Relaxed structures: Ia-3 Ho2O3(100) on I-4 Cu2ZnSnS4(100)

1 cell of Ho2O3(100) on 2 of Cu2ZnSnS4(100), with [010] along [001]; the film is strained by +2.8% and +2.6% in the plane and −3.0% along its normal. The learned potential PET-MAD placed the film on the substrate, for up to three pairs of terminations. DFT then relaxed up to 6 Å on each side of the interface, with the rest of the substrate held and the rest of the film rigid, and the same atoms of each slab alone.

The interface (36 Cu, 64 Ho, 96 O, 72 S, 18 Sn and 18 Zn atoms), relaxed in r2SCAN+rVV10:
304
Lattice="0 10.7689 0 -10.7916 0 0 0 0 61.44" pbc="T T F"
S -9.363 9.623 6.809
S -3.967 9.623 6.809
S -6.854 6.584 6.874
S -1.458 6.584 6.874
Sn -8.13 8.156 8.123
Sn -2.735 8.156 8.123
Cu -10.537 10.191 8.516
Cu -5.141 10.191 8.516
Zn -5.644 5.97 8.573
Zn -0.248 5.97 8.573
Cu -8.105 2.675 9.341
Cu -2.709 2.675 9.341
S -9.551 1.166 9.667
S -4.156 1.166 9.667
S -6.653 4.163 9.719
S -1.258 4.163 9.719
S -9.369 6.748 9.817
S -3.973 6.748 9.817
S -6.733 9.38 9.797
S -1.338 9.38 9.797
Cu -8.063 5.372 11.094
Cu -2.667 5.372 11.094
Cu -10.773 8.05 11.078
Cu -5.377 8.05 11.078
Zn -8.083 10.719 11.091
Zn -2.687 10.719 11.091
Sn -10.763 2.676 11.182
Sn -5.367 2.676 11.182
S -6.69 6.687 12.394
S -1.294 6.687 12.394
S -9.53 9.462 12.432
S -4.134 9.462 12.432
S -9.329 4.11 12.528
S -3.933 4.11 12.528
S -6.816 1.28 12.556
S -1.42 1.28 12.556
Cu -5.396 0 13.82
Cu 0 0 13.82
Cu -8.094 2.692 13.82
Cu -2.698 2.692 13.82
Zn -5.396 5.385 13.82
Zn 0 5.385 13.82
Sn -8.094 8.077 13.82
Sn -2.698 8.077 13.82
S -9.399 1.3 15.091
S -4.003 1.3 15.091
S -6.823 4.085 15.125
S -1.428 4.085 15.125
S -9.486 6.684 15.248
S -4.091 6.684 15.248
S -6.666 9.469 15.213
S -1.27 9.469 15.213
Zn -8.094 0 16.518
Zn -2.698 0 16.518
Sn -5.396 2.692 16.518
Sn 0 2.692 16.518
Cu -8.094 5.385 16.518
Cu -2.698 5.385 16.518
Cu -5.396 8.077 16.518
Cu 0 8.077 16.518
S -6.701 6.684 17.788
S -1.305 6.684 17.788
S -9.521 9.469 17.823
S -4.125 9.469 17.823
S -6.789 1.3 17.945
S -1.393 1.3 17.945
S -9.364 4.085 17.911
S -3.968 4.085 17.911
Cu -5.396 0 19.216
Cu 0 0 19.216
Cu -8.094 2.692 19.216
Cu -2.698 2.692 19.216
Zn -5.396 5.385 19.216
Zn 0 5.385 19.216
Sn -8.094 8.077 19.216
Sn -2.698 8.077 19.216
S -9.399 1.3 20.486
S -4.003 1.3 20.486
S -6.823 4.085 20.521
S -1.428 4.085 20.521
S -9.486 6.684 20.643
S -4.091 6.684 20.643
S -6.666 9.469 20.609
S -1.27 9.469 20.609
Zn -8.094 0 21.914
Zn -2.698 0 21.914
Sn -5.396 2.692 21.914
Sn 0 2.692 21.914
Cu -8.094 5.385 21.914
Cu -2.698 5.385 21.914
Cu -5.396 8.077 21.914
Cu 0 8.077 21.914
S -6.701 6.684 23.184
S -1.305 6.684 23.184
S -9.521 9.469 23.219
S -4.125 9.469 23.219
S -6.789 1.3 23.341
S -1.393 1.3 23.341
S -9.364 4.085 23.307
S -3.968 4.085 23.307
Cu -5.396 0 24.612
Cu 0 0 24.612
Cu -8.094 2.692 24.612
Cu -2.698 2.692 24.612
Zn -5.396 5.385 24.612
Zn 0 5.385 24.612
Sn -8.094 8.077 24.612
Sn -2.698 8.077 24.612
S -9.384 1.3 25.852
S -4.01 1.311 25.881
S -6.86 4.133 25.929
S -1.43 4.064 25.91
S -4.11 6.668 26.037
S -6.649 9.437 26.014
S -1.243 9.461 25.994
S -9.456 6.653 26.057
Zn -8.062 0.041 27.281
Sn -10.731 2.715 27.296
Sn -5.402 2.746 27.285
Cu -2.836 5.215 27.291
Cu -10.768 8.062 27.341
Zn -2.682 10.764 27.283
Cu -5.484 7.948 27.371
Cu -8.06 5.441 27.458
S -1.405 6.624 28.416
S -4.118 9.416 28.496
S -9.379 9.423 28.557
S -1.263 1.215 28.745
S -6.791 1.385 28.74
S -9.303 4.009 28.82
S -4.2 4.199 28.84
S -6.644 6.613 28.824
Cu -2.732 2.704 29.094
Zn -10.356 5.917 29.486
Cu -0.324 10.148 29.66
Cu -5.652 10.432 29.672
Sn -2.85 7.884 29.944
Cu -7.545 3.117 29.959
Sn -7.848 8.288 30.144
Zn -5.655 5.247 30.741
S -9.519 6.942 31.278
S -1.571 9.385 31.275
O -6.868 3.975 31.5
S -6.737 9.886 31.505
S -4.042 6.662 31.594
Ho -8.476 4.923 33.035
Ho -4.041 9.786 33.003
Ho -6.278 2.195 33.231
Ho -0.881 7.417 33.487
O -4.705 0.752 34.017
O -10.248 5.711 33.952
O -7.551 0.656 34.131
O -4.97 3.58 34.082
O -2.365 9.099 34.088
O -7.411 6.197 34.162
O -5.134 8.656 34.269
O -1.594 2.847 34.425
O -7.777 3.381 34.361
O -2.139 6.313 34.735
O -10.424 8.56 34.688
Ho -3.451 2.408 35.297
Ho -0.875 4.61 35.397
Ho -6.327 10.114 35.435
Ho -6.178 4.776 35.472
Ho -8.962 7.1 35.523
Ho -8.796 1.748 35.557
Ho -3.593 7.735 35.569
Ho -0.995 10.04 35.584
O -7.783 8.777 36.444
O -2.466 0.711 36.483
O -10.067 3.345 36.501
O -4.772 6.131 36.496
O -10.251 0.462 36.74
O -5.22 3.254 36.827
O -10.548 6.238 36.828
O -7.327 0.876 36.863
O -1.967 8.653 36.865
O -2.295 3.649 36.973
O -7.661 5.858 36.969
O -4.896 9.053 37
Ho -0.894 2.077 37.651
Ho -6.275 7.441 37.729
Ho -3.924 4.717 38.039
Ho -9.319 4.763 38.042
Ho -8.623 10.13 38.051
Ho -3.267 10.144 38.085
Ho -6.249 2.091 38.399
Ho -0.868 7.403 38.373
O -4.873 0.463 39.124
O -7.689 3.669 39.124
O -2.294 5.847 39.124
O -10.269 9.054 39.124
O -1.959 0.882 39.278
O -10.604 3.25 39.278
O -5.208 6.266 39.278
O -7.355 8.634 39.278
O -7.78 0.764 39.636
O -4.782 3.368 39.636
O -10.178 6.148 39.636
O -2.385 8.752 39.636
Ho -3.583 1.726 40.596
Ho -8.979 2.406 40.596
Ho -6.281 4.758 40.596
Ho -0.886 4.758 40.596
Ho -3.583 7.11 40.596
Ho -8.979 7.79 40.597
Ho -6.281 10.143 40.596
Ho -0.886 10.142 40.596
O -10.178 0.764 41.557
O -2.385 3.368 41.557
O -7.78 6.148 41.556
O -4.782 8.752 41.557
O -5.208 0.882 41.915
O -7.355 3.25 41.915
O -1.959 6.266 41.915
O -10.604 8.635 41.915
O -2.294 0.463 42.068
O -10.269 3.669 42.069
O -4.873 5.847 42.068
O -7.69 9.053 42.069
Ho -0.886 2.066 42.805
Ho -6.281 7.45 42.805
Ho -8.628 4.758 43.142
Ho -3.232 4.758 43.143
Ho -9.33 10.143 43.142
Ho -3.934 10.143 43.142
Ho -6.281 2.066 43.479
Ho -0.885 7.45 43.479
O -7.69 0.463 44.215
O -4.873 3.669 44.216
O -10.269 5.847 44.216
O -2.294 9.053 44.215
O -10.604 0.882 44.369
O -1.959 3.25 44.369
O -7.355 6.266 44.369
O -5.209 8.635 44.369
O -4.782 0.764 44.728
O -7.781 3.368 44.727
O -2.384 6.148 44.728
O -10.178 8.753 44.727
Ho -8.979 1.726 45.687
Ho -3.583 2.406 45.688
Ho -6.282 4.758 45.688
Ho -0.885 4.758 45.688
Ho -8.979 7.11 45.688
Ho -3.583 7.79 45.688
Ho -6.281 10.143 45.688
Ho -0.886 10.142 45.688
O -2.384 0.764 46.648
O -10.178 3.368 46.648
O -4.782 6.148 46.648
O -7.781 8.752 46.648
O -7.354 0.882 47.006
O -5.208 3.25 47.006
O -10.604 6.266 47.006
O -1.959 8.634 47.006
O -10.269 0.463 47.16
O -2.294 3.669 47.16
O -7.69 5.847 47.16
O -4.873 9.053 47.16
Ho -0.885 2.066 47.896
Ho -6.281 7.45 47.896
Ho -3.886 4.747 48.254
Ho -9.326 4.776 48.265
Ho -8.631 10.13 48.27
Ho -3.248 10.185 48.257
Ho -6.255 2.037 48.65
Ho -0.893 7.449 48.565
O -10.301 9.017 49.312
O -4.882 0.441 49.358
O -2.262 5.831 49.407
O -1.964 0.879 49.458
O -10.625 3.286 49.467
O -5.174 6.242 49.541
O -7.392 8.665 49.517
O -7.679 3.695 49.562
O -7.849 0.797 49.809
O -4.697 3.414 49.837
O -2.423 8.727 49.812
O -10.172 6.133 49.872
Ho -9.123 2.399 50.778
Ho -6.189 4.803 50.802
Ho -3.525 7.178 50.814
Ho -9.032 7.811 50.82
Ho -0.8 4.782 50.946
Ho -0.982 10.109 50.857
Ho -3.672 1.671 51.015
Ho -6.303 10.313 50.977
O -7.565 6.33 51.644
O -10.16 0.715 51.745
O -4.987 8.562 51.692
O -5.603 1.347 51.899
O -2.203 0.499 52.225
O -2.448 3.34 52.191
O -10.31 3.545 52.229
O -10.546 8.709 52.17
O -2.106 6.179 52.271
O -4.998 5.622 52.631
O -7.654 9.199 52.576
Ho -6.327 7.494 52.846
Ho -0.752 1.865 53.075
Ho -3.186 4.861 53.338
Ho -9.531 10.123 53.343
O -10.554 0.736 54.532

The strained slab of Ia-3 Ho2O3(100) alone (64 Ho and 96 O atoms), relaxed in r2SCAN+rVV10:
160
Lattice="0 10.7689 0 -10.7916 0 0 0 0 35.84" pbc="T T F"
O -7.419 3.401 6.648
Ho -3.969 10.006 7.841
Ho -8.454 4.742 7.862
Ho -6.416 2.27 8.079
Ho -0.85 7.376 8.338
O -10.309 5.703 8.613
O -2.235 9.207 8.632
O -7.632 0.595 8.916
O -4.969 3.613 8.91
O -5.069 8.726 8.9
O -4.705 0.764 8.968
O -7.413 6.166 8.965
O -1.623 2.834 9.209
O -7.781 3.401 9.418
O -2.154 6.347 9.523
O -10.418 8.534 9.521
Ho -3.499 2.446 10.112
Ho -0.879 4.577 10.165
Ho -6.351 10.132 10.199
Ho -6.171 4.793 10.265
Ho -8.915 7.073 10.304
Ho -3.638 7.749 10.324
Ho -8.815 1.714 10.373
Ho -0.98 10.063 10.361
O -7.775 8.765 11.222
O -2.461 0.702 11.266
O -10.118 3.327 11.288
O -4.746 6.177 11.287
O -10.273 0.436 11.552
O -7.317 0.846 11.648
O -5.203 3.266 11.643
O -10.552 6.216 11.585
O -1.994 8.648 11.588
O -4.898 9.061 11.723
O -2.296 3.669 11.757
O -7.662 5.883 11.798
Ho -0.914 2.079 12.438
Ho -6.276 7.449 12.52
Ho -3.929 4.723 12.832
Ho -9.33 4.752 12.82
Ho -8.624 10.111 12.841
Ho -3.273 10.145 12.858
Ho -0.873 7.391 13.135
Ho -6.252 2.092 13.181
O -4.881 0.456 13.906
O -7.697 3.662 13.906
O -2.301 5.841 13.906
O -10.277 9.047 13.906
O -1.966 0.875 14.06
O -10.612 3.244 14.06
O -5.216 6.26 14.06
O -7.362 8.628 14.06
O -7.788 0.758 14.418
O -4.789 3.362 14.418
O -10.185 6.142 14.418
O -2.392 8.746 14.418
Ho -3.591 1.72 15.378
Ho -8.987 2.4 15.378
Ho -6.289 4.752 15.378
Ho -0.893 4.752 15.378
Ho -3.591 7.104 15.378
Ho -8.986 7.784 15.379
Ho -6.289 10.136 15.378
Ho -0.893 10.136 15.378
O -10.185 0.758 16.338
O -2.393 3.362 16.339
O -7.788 6.142 16.338
O -4.789 8.746 16.339
O -5.216 0.875 16.696
O -7.362 3.244 16.697
O -1.966 6.26 16.696
O -10.611 8.629 16.697
O -2.301 0.457 16.85
O -10.277 3.662 16.851
O -4.88 5.841 16.85
O -7.697 9.047 16.851
Ho -0.893 2.059 17.587
Ho -6.288 7.444 17.587
Ho -8.636 4.752 17.924
Ho -3.24 4.752 17.924
Ho -9.338 10.137 17.924
Ho -3.942 10.137 17.924
Ho -6.289 2.06 18.261
Ho -0.893 7.444 18.261
O -7.697 0.457 18.997
O -4.881 3.663 18.998
O -10.276 5.841 18.997
O -2.301 9.047 18.997
O -10.612 0.876 19.151
O -1.966 3.244 19.151
O -7.362 6.26 19.151
O -5.216 8.628 19.151
O -4.79 0.757 19.51
O -7.788 3.362 19.509
O -2.392 6.142 19.51
O -10.185 8.746 19.509
Ho -8.987 1.72 20.469
Ho -3.591 2.4 20.47
Ho -6.289 4.752 20.47
Ho -0.893 4.752 20.47
Ho -8.986 7.104 20.469
Ho -3.591 7.784 20.47
Ho -6.289 10.136 20.47
Ho -0.893 10.136 20.47
O -2.392 0.757 21.43
O -10.185 3.362 21.43
O -4.79 6.142 21.43
O -7.788 8.746 21.43
O -7.362 0.875 21.788
O -5.216 3.244 21.788
O -10.611 6.26 21.788
O -1.966 8.628 21.788
O -10.276 0.457 21.942
O -2.301 3.663 21.942
O -7.697 5.841 21.942
O -4.881 9.047 21.942
Ho -0.893 2.059 22.678
Ho -6.289 7.444 22.678
Ho -3.893 4.74 23.036
Ho -9.334 4.77 23.047
Ho -3.256 10.179 23.039
Ho -8.639 10.124 23.052
Ho -0.901 7.443 23.346
Ho -6.263 2.031 23.432
O -4.889 0.435 24.14
O -10.309 9.011 24.094
O -1.971 0.873 24.239
O -10.632 3.28 24.249
O -2.27 5.825 24.189
O -7.686 3.689 24.344
O -5.182 6.236 24.323
O -7.399 8.659 24.299
O -7.856 0.79 24.591
O -4.705 3.407 24.619
O -2.431 8.72 24.594
O -10.179 6.127 24.654
Ho -9.13 2.393 25.56
Ho -6.196 4.797 25.584
Ho -3.532 7.172 25.596
Ho -9.039 7.805 25.602
Ho -0.989 10.103 25.638
Ho -0.808 4.776 25.728
Ho -3.68 1.664 25.797
Ho -6.31 10.307 25.759
O -7.573 6.323 26.426
O -10.168 0.708 26.527
O -4.995 8.556 26.473
O -5.61 1.34 26.681
O -2.21 0.493 27.007
O -2.456 3.334 26.973
O -10.318 3.539 27.011
O -10.554 8.703 26.952
O -2.113 6.173 27.052
O -5.006 5.616 27.412
O -7.661 9.192 27.358
Ho -6.334 7.488 27.628
Ho -0.76 1.859 27.857
Ho -3.193 4.855 28.12
Ho -9.539 10.117 28.124
O -10.562 0.73 29.314
